Relaxed surfaces of Na2La2SiTi2O10 (I4/mmm)

Miller indices refer to the conventional cell with roughly a = 3.8 Å, c = 28.4 Å. A slab's termination, or an adsorbate's site, needn't be the most stable one. Unless it was free, the lattice is the bulk crystal's, which may come from another functional.

A (001) slab (2 La, 2 Na, 10 O, 1 Si and 2 Ti atoms), relaxed in r2SCAN:
17
Lattice="3.7481 0 0 0 3.7481 0 0 0 27.7902" pbc="T T F"
Na 0 0 7.897
O 1.874 1.874 7.924
Ti 1.874 1.874 9.657
O 1.874 0 10.139
O 0 1.874 10.139
La 0 0 11.884
O 1.874 1.874 12.188
O 1.874 0 13.895
O 0 1.874 13.895
Si 1.874 1.874 13.895
O 1.874 1.874 15.602
La 0 0 15.906
O 1.874 0 17.651
O 0 1.874 17.651
Ti 1.874 1.874 18.133
Na 0 0 19.894
O 1.874 1.874 19.867

A (110) slab (8 La, 8 Na, 40 O, 4 Si and 8 Ti atoms), relaxed in r2SCAN with the first 28 atoms held:
68
Lattice="5.3006 0 0 -2.6503 14.3295 0 0 0 26.2413" pbc="T T F"
Si 2.65 0 11.795
O 2.65 1.708 11.795
La 0 2.011 11.795
Ti 2.65 4.233 11.795
O 2.65 5.972 11.795
Na 0 6.075 11.795
Na 2.65 8.254 11.795
O 0 8.357 11.795
Ti 0 10.096 11.795
La 2.65 12.319 11.795
O 0 12.622 11.795
O 1.325 0 13.121
O 3.975 0 13.121
O 1.325 3.75 13.121
O 3.975 3.75 13.121
O -1.325 10.579 13.121
O 1.325 10.579 13.121
Si 0 0 14.446
O 0 1.708 14.446
La 2.65 2.011 14.446
Ti 0 4.233 14.446
O 0 5.972 14.446
Na 2.65 6.075 14.446
Na 0 8.254 14.446
O 2.65 8.357 14.446
Ti 2.65 10.096 14.446
La 0 12.319 14.446
O 2.65 12.622 14.446
O 4.02 3.838 7.994
O 1.369 10.491 7.994
O 2.011 0 8.152
O 0.04 1.5 8.927
O 2.69 12.829 8.927
Si 0.651 0 9.087
La 2.976 2 9.062
La 0.325 12.33 9.062
Ti -0.075 4.334 9.206
Na 2.727 6.052 9.203
Na 0.077 8.277 9.203
Ti 2.575 9.995 9.206
O -0.012 6.062 9.333
O 2.638 8.268 9.333
O 1.543 3.754 10.184
O -1.108 10.576 10.184
O 3.793 0 10.499
O 4.155 3.782 10.615
O 1.504 10.548 10.615
O 1.214 0 10.654
O 3.864 0 15.587
O 1.504 3.782 15.626
O -1.146 10.548 15.626
O 1.142 0 15.742
O 4.193 3.754 16.057
O 1.543 10.576 16.057
O 2.638 6.062 16.909
O -0.012 8.268 16.909
Ti 2.575 4.334 17.035
Na 0.077 6.052 17.039
Na 2.727 8.277 17.039
Ti -0.075 9.995 17.035
Si 3.302 0 17.155
La 0.325 2 17.18
La 2.976 12.33 17.18
O 2.69 1.5 17.315
O 0.04 12.829 17.315
O 4.661 0 18.089
O 1.369 3.838 18.248
O -1.281 10.491 18.248

A (101) slab (12 La, 12 Na, 60 O, 6 Si and 12 Ti atoms), relaxed in r2SCAN with the first 40 atoms held:
102
Lattice="7.4962 0 0 -1.8741 14.4515 0 0 0 26.7894" pbc="T T F"
O 1.874 11.786 11.536
O 5.622 11.786 11.536
O 0 13.479 11.758
Si 1.874 13.479 11.758
O 3.748 13.479 11.758
Si 5.622 13.479 11.758
O 0 0.721 11.979
O 3.748 0.721 11.979
O 1.874 2.747 12.244
O 5.622 2.747 12.244
Ti 0 3.225 12.307
Ti 3.748 3.225 12.307
O 0 4.95 12.532
O 3.748 4.95 12.532
Na 0 7.213 12.828
Na 3.748 7.213 12.828
O 1.874 9.518 13.13
O 5.622 9.518 13.13
La 0 11.242 13.355
La 3.748 11.242 13.355
O 1.874 13.236 13.616
O 5.622 13.236 13.616
La 1.874 0.779 13.877
La 5.622 0.779 13.877
O 0 2.504 14.103
O 3.748 2.504 14.103
Na 1.874 4.809 14.404
Na 5.622 4.809 14.404
O 1.874 7.072 14.7
O 5.622 7.072 14.7
Ti 1.874 8.796 14.925
Ti 5.622 8.796 14.925
O 0 9.275 14.988
O 3.748 9.275 14.988
O 1.874 11.3 15.253
O 5.622 11.3 15.253
O 0 12.993 15.474
Si 1.874 12.993 15.474
O 3.748 12.993 15.474
Si 5.622 12.993 15.474
O 2.23 12.585 7.771
O 5.285 12.568 7.781
O 3.951 1.029 8.238
O 7.285 1.019 8.228
O 1.873 3.283 8.347
Si -1.657 13.935 8.343
O 0.002 13.877 8.29
Si 1.66 13.94 8.343
O 5.624 3.419 8.36
Ti 0.004 3.744 8.642
Ti 3.744 3.738 8.64
O 0.045 5.398 9.069
O 3.703 5.393 9.064
Na 3.741 7.635 9.397
Na 0.007 7.653 9.393
O 1.827 9.989 9.37
O 5.666 9.989 9.374
La 3.747 11.585 9.42
La -0.006 11.469 9.576
O 1.922 13.728 9.991
O 5.575 13.731 9.991
La 5.624 1.272 10.086
La 1.875 1.338 10.183
O 0.008 2.963 10.334
O 3.74 2.964 10.335
Na 1.874 5.329 10.688
Na 5.622 5.314 10.656
O 1.88 7.569 10.963
O 5.616 7.563 10.954
Ti 1.886 9.316 11.158
Ti 5.609 9.311 11.163
O 3.747 9.743 11.23
O 0 9.742 11.279
O 0.012 0.29 15.578
O 3.738 0.258 15.638
O 1.877 2.249 16.007
O 5.619 2.166 15.983
Ti -0.016 2.613 16.124
Ti 3.764 2.625 16.138
O -0.065 4.349 16.411
O 3.813 4.36 16.415
Na -0.122 6.719 16.6
Na 3.873 6.724 16.605
O 5.622 8.876 16.824
O 1.874 9.19 16.924
La -0.103 10.783 17.128
La 3.852 10.779 17.129
O 5.621 12.929 17.236
O 1.876 12.821 17.312
La 5.625 0.237 17.438
La 1.869 0.252 17.426
Na 1.872 4.386 17.786
O -0.002 1.737 17.852
O 3.75 1.757 17.86
Na 5.624 4.547 17.948
O 1.872 6.575 17.985
O 5.624 6.767 18.372
Ti 1.874 8.218 18.505
O 5.622 10.539 18.608
Ti 5.624 8.511 18.664
O 0.122 8.761 18.96
O 3.627 8.758 18.958

A (100) slab (12 La, 12 Na, 60 O, 6 Si and 12 Ti atoms), relaxed in r2SCAN:
102
Lattice="3.7481 0 0 0 28.659 0 0 0 25.0103" pbc="T T F"
O 1.874 4 7.452
O 1.874 24.659 7.452
O 0 1.635 7.777
Ti 0 4.42 7.755
Ti 0 24.239 7.755
O 0 27.024 7.777
O 1.874 10.898 7.852
O 1.874 17.761 7.852
Si 0 0 8.035
O 1.874 0 8.034
O 0 6.117 7.989
O 1.874 14.329 8.037
O 0 22.542 7.989
Na 0 8.331 8.11
La 0 12.394 8.146
La 0 16.265 8.146
Na 0 20.328 8.11
La 1.874 2.086 9.325
La 1.874 26.573 9.325
O 0 3.831 9.502
O 0 24.828 9.502
Na 1.874 6.167 9.626
O 1.874 8.48 9.551
O 1.874 20.179 9.551
Na 1.874 22.492 9.626
O 0 0 9.743
Ti 1.874 10.222 9.697
Ti 1.874 18.437 9.697
O 0 10.645 9.772
O 0 18.014 9.772
O 1.874 12.611 9.908
O 0 14.329 9.86
Si 1.874 14.329 9.904
O 1.874 16.048 9.908
O 1.874 3.832 11.398
O 1.874 24.827 11.398
Si 0 0 11.464
O 1.874 0 11.546
O 0 1.748 11.5
Ti 0 4.286 11.463
O 0 6.027 11.468
O 0 22.632 11.468
Ti 0 24.373 11.463
O 0 26.911 11.5
Na 0 8.338 11.64
Na 0 20.321 11.64
O 1.874 10.46 11.669
O 1.874 14.329 11.693
O 1.874 18.199 11.669
La 0 12.308 11.842
La 0 16.351 11.842
La 1.874 2.022 13.168
La 1.874 26.637 13.168
O 0 0 13.318
O 0 3.869 13.342
O 0 24.79 13.342
Na 1.874 5.992 13.37
Na 1.874 22.667 13.37
O 1.874 8.302 13.543
Ti 1.874 10.043 13.547
O 1.874 12.581 13.511
O 0 14.329 13.464
Si 1.874 14.329 13.546
O 1.874 16.078 13.511
Ti 1.874 18.616 13.547
O 1.874 20.357 13.543
O 0 10.498 13.613
O 0 18.161 13.613
Si 0 0 15.106
O 0 1.719 15.102
O 0 26.94 15.102
O 1.874 0 15.15
O 1.874 3.685 15.238
O 1.874 24.974 15.238
Ti 0 4.108 15.313
O 1.874 14.329 15.267
Ti 0 24.551 15.313
Na 0 8.163 15.384
Na 0 20.496 15.384
O 0 5.849 15.459
O 1.874 10.498 15.509
O 1.874 18.161 15.509
O 0 22.81 15.459
La 0 12.243 15.685
La 0 16.416 15.685
La 1.874 1.936 16.864
Na 1.874 5.999 16.9
Na 1.874 22.66 16.9
La 1.874 26.723 16.864
O 0 0 16.973
O 1.874 8.213 17.022
O 0 14.329 16.976
Si 1.874 14.329 16.975
O 1.874 20.446 17.022
O 0 3.431 17.158
O 1.874 12.694 17.233
O 1.874 15.965 17.233
O 0 25.228 17.158
Ti 1.874 9.909 17.255
Ti 1.874 18.75 17.255
O 0 10.33 17.558
O 0 18.329 17.558

A (213) slab (14 La, 14 Na, 70 O, 7 Si and 14 Ti atoms), relaxed in r2SCAN with the first 44 atoms held:
119
Lattice="8.3811 0 0 -0.8381 14.5484 0 0 0 27.0196" pbc="T T F"
O 0.838 13.446 11.417
La 4.191 2.705 11.6
O 6.705 6.751 11.741
O 5.029 11.434 11.77
O 0 0.724 11.947
Ti 0.838 10.958 11.854
Ti 6.705 5.038 12.041
O 2.514 4.563 12.125
O 0.838 9.245 12.154
La 3.352 13.292 12.295
O 6.705 2.551 12.478
Na 0.838 6.998 12.549
O 7.543 11.579 12.596
O 2.514 0.869 12.773
Si 6.705 0.869 12.773
O 5.029 4.708 12.95
Na 3.352 9.289 12.997
O 5.867 13.735 13.068
La 0.838 2.995 13.251
O 3.352 7.041 13.392
O 1.676 11.724 13.421
Ti 5.867 11.248 13.505
O 5.029 1.014 13.598
Ti 3.352 5.328 13.692
O 7.543 4.853 13.776
O 5.867 9.535 13.805
La 0 13.582 13.946
O 3.352 2.841 14.129
Na 5.867 7.287 14.2
O 4.191 11.868 14.247
Si 3.352 1.159 14.424
O 7.543 1.159 14.424
O 1.676 4.998 14.601
Na 0 9.579 14.648
O 2.514 14.025 14.719
La 5.867 3.284 14.902
O 0 7.331 15.043
O 6.705 12.013 15.072
O 1.676 1.304 15.249
Ti 2.514 11.538 15.156
Ti 0 5.618 15.343
O 4.191 5.142 15.427
O 2.514 9.825 15.456
La 5.029 13.871 15.597
O 6.638 0.018 6.748
O 7.459 12.3 7.542
O 3.029 14.187 7.495
Si 6.774 13.751 7.803
Si 5.347 0.15 7.86
O 6.495 4.103 7.987
O -0.227 9.155 8.045
Na -0.245 5.662 8.193
Na 4.786 8.485 8.273
O 5.214 1.609 8.508
La 2.577 1.865 8.464
O 0.317 0.116 8.607
Ti 7.408 10.591 8.561
O 3.278 10.982 8.567
O 0.906 3.603 8.717
O 4.969 6.423 8.816
O 5.397 13.562 8.814
Ti 5.094 4.702 8.866
La 1.796 12.661 8.918
O 3.426 3.814 9.413
O 5.843 10.227 9.371
Na 1.48 8.524 9.632
La 7.39 2.513 9.741
O 1.559 6.23 9.826
O 0.024 11.201 9.998
O 3.053 0.342 10.188
Ti 1.628 4.556 10.239
Ti 4.059 10.556 10.164
O 5.779 4.177 10.519
O 3.673 8.911 10.543
O 1.588 2.153 10.746
O 2.514 11.492 10.93
La 6.672 13.153 10.901
Na 4.105 6.744 11.029
O 5.956 0.531 11.204
O -0.037 4.342 11.172
Si 1.737 0.582 11.322
Na 6.649 8.995 11.509
Na 2.592 7.565 15.846
O 0.867 12.234 15.85
O 4.102 1.447 15.934
O 8.15 2.981 16.017
Si 0.309 1.436 16.171
O 6.725 5.313 16.186
Na 5.075 9.838 16.288
O 7.277 14.442 16.409
O 4.914 7.646 16.573
O 3.422 12.329 16.735
La 2.847 3.424 16.773
Ti -0.661 11.957 16.984
O 0.893 5.369 17.086
Ti 5.128 5.985 17.085
O -0.573 10.239 17.204
O 5.364 3.315 17.366
O 5.694 0.506 17.72
O 0.939 1.565 17.748
Na 7.677 7.942 17.678
La 2.103 14.29 17.726
O 5.983 12.503 17.815
Na 1.735 10.027 17.992
O 3.492 5.463 18.069
Si 5.251 1.98 18.342
O 1.704 7.836 18.37
Ti 4.267 11.925 18.361
O 0.167 12.955 18.373
La 7.502 4.248 18.463
Ti 1.796 6.086 18.543
O 4.038 10.204 18.535
O 6.163 6.175 18.577
O 3.672 1.871 18.675
La 7.71 0.03 18.829
Na 4.218 8.058 18.921
O 3.306 13.048 19.321
O 6.488 2.183 19.4
O 0.8 5.223 19.728

A (107) slab (16 La, 16 Na, 80 O, 8 Si and 16 Ti atoms), relaxed in r2SCAN with the first 54 atoms held:
136
Lattice="7.4962 0 0 -1.8741 19.4275 0 0 0 26.6983" pbc="T T F"
O 1.874 2.766 11.735
O 5.622 2.766 11.735
La 1.874 0.218 11.942
La 5.622 0.218 11.942
Na 1.874 5.746 11.922
Na 5.622 5.746 11.922
Ti 1.874 11.243 11.873
Ti 5.622 11.243 11.873
Na 0 8.619 12.011
Na 3.748 8.619 12.011
La 0 14.148 11.991
La 3.748 14.148 11.991
O 0 16.897 11.967
Si 1.874 16.897 11.967
O 3.748 16.897 11.967
Si 5.622 16.897 11.967
Ti 0 3.122 12.061
Ti 3.748 3.122 12.061
O 0 11.599 12.199
O 3.748 11.599 12.199
O 0 1.501 13.117
O 3.748 1.501 13.117
O 1.874 18.156 13.12
O 5.622 18.156 13.12
O 0 4.405 13.235
O 3.748 4.405 13.235
O 1.874 15.631 13.349
O 5.622 15.631 13.349
O 1.874 7.43 13.463
O 5.622 7.43 13.463
O 1.874 10.334 13.581
O 5.622 10.334 13.581
O 1.874 13.106 13.578
O 5.622 13.106 13.578
O 1.874 0.235 14.499
O 5.622 0.235 14.499
Ti 1.874 8.712 14.638
Ti 5.622 8.712 14.638
Na 1.874 3.215 14.687
Na 5.622 3.215 14.687
O 0 14.366 14.731
Si 1.874 14.366 14.731
O 3.748 14.366 14.731
Si 5.622 14.366 14.731
La 0 17.114 14.707
La 3.748 17.114 14.707
Ti 0 0.591 14.825
Ti 3.748 0.591 14.825
Na 0 6.088 14.776
Na 3.748 6.088 14.776
La 0 11.617 14.756
La 3.748 11.617 14.756
O 0 9.068 14.964
O 3.748 9.068 14.964
O 1.815 14.999 7.861
O 5.655 14.958 7.895
O 0.063 3.821 8.052
O 3.886 1.496 8.187
O 5.508 17.645 8.152
O 1.831 11.927 8.253
O 5.646 11.94 8.28
O 1.998 18.032 8.284
La 3.715 16.131 8.605
O 1.209 0.382 8.744
O 5.448 5.49 8.653
O 2.073 5.595 8.652
La -0.006 16.225 8.659
Si 4.205 0.046 8.854
La 1.793 2.586 9.017
Ti 0.074 5.537 9.048
Ti 1.838 13.468 8.987
Ti 5.64 13.483 9.022
O 5.901 0.211 9.067
La 5.779 2.844 9.094
Na -0.01 10.967 9.138
Si 5.551 18.925 9.099
Na 3.74 11.199 9.257
Ti 3.76 5.56 9.37
Na 1.981 8.101 9.377
Na 5.535 8.103 9.374
O 3.723 13.869 9.436
O 0.003 7.272 9.511
O 0.009 13.942 9.505
O 3.748 3.918 10.231
O -0.023 1.97 10.341
O 3.73 0.219 10.443
O 3.788 6.902 10.523
O -0.011 4.718 10.628
O 1.874 16.044 10.576
O 1.908 9.893 10.74
O 5.648 18.414 10.687
O 5.595 9.882 10.752
O 5.618 15.72 10.773
O 1.877 12.917 10.94
O 5.613 12.891 10.962
O 1.883 18.371 15.736
O 5.619 18.345 15.758
O 3.775 1.953 15.947
O 1.878 15.542 15.926
O -0.034 1.942 15.959
O 1.849 12.849 16.011
O 1.885 7.116 16.071
O 5.622 15.218 16.123
O 5.582 4.933 16.175
O 5.641 11.616 16.255
O 1.897 9.865 16.357
O 5.623 7.916 16.467
O 1.871 4.563 17.187
O -0.009 17.32 17.193
Na -0.107 3.734 17.322
Na 3.835 3.732 17.325
Ti 5.61 6.275 17.328
O 3.773 17.393 17.263
Na 5.63 0.636 17.441
Na 1.884 0.868 17.561
La 3.591 8.991 17.604
O 3.47 11.623 17.632
Si 1.946 12.337 17.599
Ti 1.8 6.298 17.651
La 0.081 9.249 17.681
Ti 1.856 17.779 17.676
Ti 5.659 17.794 17.712
Si 5.166 11.789 17.845
O -0.199 6.239 18.046
O 3.923 6.344 18.045
O 0.665 11.453 17.954
La 0.006 15.037 18.04
La 3.781 15.131 18.094
O 5.498 13.231 18.415
O -1.831 19.335 18.445
O 1.85 19.322 18.418
O 5.484 10.339 18.511
O 1.988 13.618 18.546
O 1.811 8.013 18.646
O 1.841 16.304 18.804
O 5.681 16.263 18.837

A (211) slab (14 La, 14 Na, 70 O, 7 Si and 14 Ti atoms), relaxed in r2SCAN with the first 45 atoms held:
119
Lattice="8.3811 0 0 2.5143 14.354 0 0 0 27.236" pbc="T T F"
Na 1.676 8.436 11.521
O 1.676 6.158 11.655
O 5.867 3.94 11.784
Ti 1.676 4.422 11.756
O 1.676 1.901 11.904
Si 1.676 0.196 12.003
O 5.867 0.196 12.003
O 4.191 12.845 12.103
O 8.381 10.806 12.222
Ti 4.191 10.324 12.251
O 4.191 8.588 12.352
Na 4.191 6.309 12.485
O 8.381 3.989 12.621
La 4.191 2.252 12.723
O 8.381 0.245 12.84
La 6.705 12.591 12.957
O 2.514 10.855 13.059
Na 6.705 8.534 13.195
O 6.705 6.256 13.328
Ti 6.705 4.519 13.43
O 2.514 4.038 13.458
O 6.705 1.998 13.577
O 2.514 0.294 13.677
Si 6.705 0.294 13.677
O 9.219 12.943 13.776
Ti 9.219 10.422 13.924
O 5.029 10.904 13.896
O 9.219 8.686 14.025
Na 9.219 6.407 14.159
O 5.029 4.087 14.294
La 0.838 2.35 14.396
O 5.029 0.343 14.513
La 3.352 12.689 14.631
O 7.543 10.953 14.732
Na 3.352 8.632 14.868
O 3.352 6.354 15.001
O 7.543 4.135 15.131
Ti 3.352 4.617 15.103
O 3.352 2.096 15.25
Si 3.352 0.391 15.35
O 7.543 0.391 15.35
O 5.867 13.041 15.45
Ti 5.867 10.52 15.597
O 10.057 11.001 15.569
O 5.867 8.783 15.699
O 10.376 13.777 7.555
O 8.888 5.521 7.897
O 1.946 0.17 7.957
O 3.657 11.047 7.967
La 8.407 12.859 7.984
Si 0.425 0.372 8.425
O 8.488 1.997 8.398
Na 8.685 7.755 8.409
Ti 8.353 4.005 8.533
O 3.922 3.949 8.554
O 6.738 10.988 8.714
Na 2.73 6.029 8.83
O 6.782 14.235 8.852
O 2.472 8.394 8.991
Ti 2.542 10.178 8.99
La 2.877 2.013 9.265
O 6.751 4.097 9.307
O 9.288 11.058 9.367
La 5.017 12.47 9.369
O 9.122 14.28 9.738
Na 4.961 8.382 9.92
Ti 4.928 4.412 9.992
O 0.953 3.832 10.053
O 0.715 0.038 10.153
O 4.922 6.158 10.155
O 7.61 8.657 10.293
Ti 7.47 10.442 10.308
Si 5.026 0.068 10.388
O 5.011 1.819 10.365
O 3.287 10.732 10.581
O 7.473 12.676 10.663
La 7.43 2.109 10.921
Na 7.283 6.234 10.85
O 3.379 3.898 11.094
O 3.302 0.168 11.232
O 5.829 10.644 11.304
La 10.003 12.555 11.302
Na 5.823 6.557 15.661
La 5.874 2.422 15.905
O 1.694 4.187 16.08
O 1.722 0.475 16.209
La 8.431 12.717 16.191
Na 8.654 8.727 16.351
O 4.159 11.138 16.354
O 4.241 4.237 16.829
Si 0.193 0.51 16.939
O 8.114 2.135 16.895
Ti 8.439 4.6 16.933
O 4.356 0.461 17.008
O 8.42 6.359 16.971
O 2.385 13.237 17.123
O 2.647 8.814 17.208
Ti 2.583 10.545 17.347
O 6.574 11.11 17.316
Na 2.634 6.618 17.372
La 2.672 2.617 17.99
O 6.734 4.108 17.975
O 9.16 10.834 18.046
La 4.665 12.836 18.131
Ti 5.066 4.86 18.357
O 5.057 6.637 18.376
O 0.728 0.731 18.564
O 0.878 3.985 18.596
Na 4.793 8.977 18.552
Si 4.673 0.221 18.666
O 6.035 1.042 18.834
Na 7.241 7.316 18.818
Ti 7.571 10.97 18.819
O 3.567 11.05 18.847
O 7.319 12.965 18.958
La 7.735 2.397 19.344
O 3.334 0.738 19.351
O 4.091 3.899 19.458
O 7.001 9.491 19.516
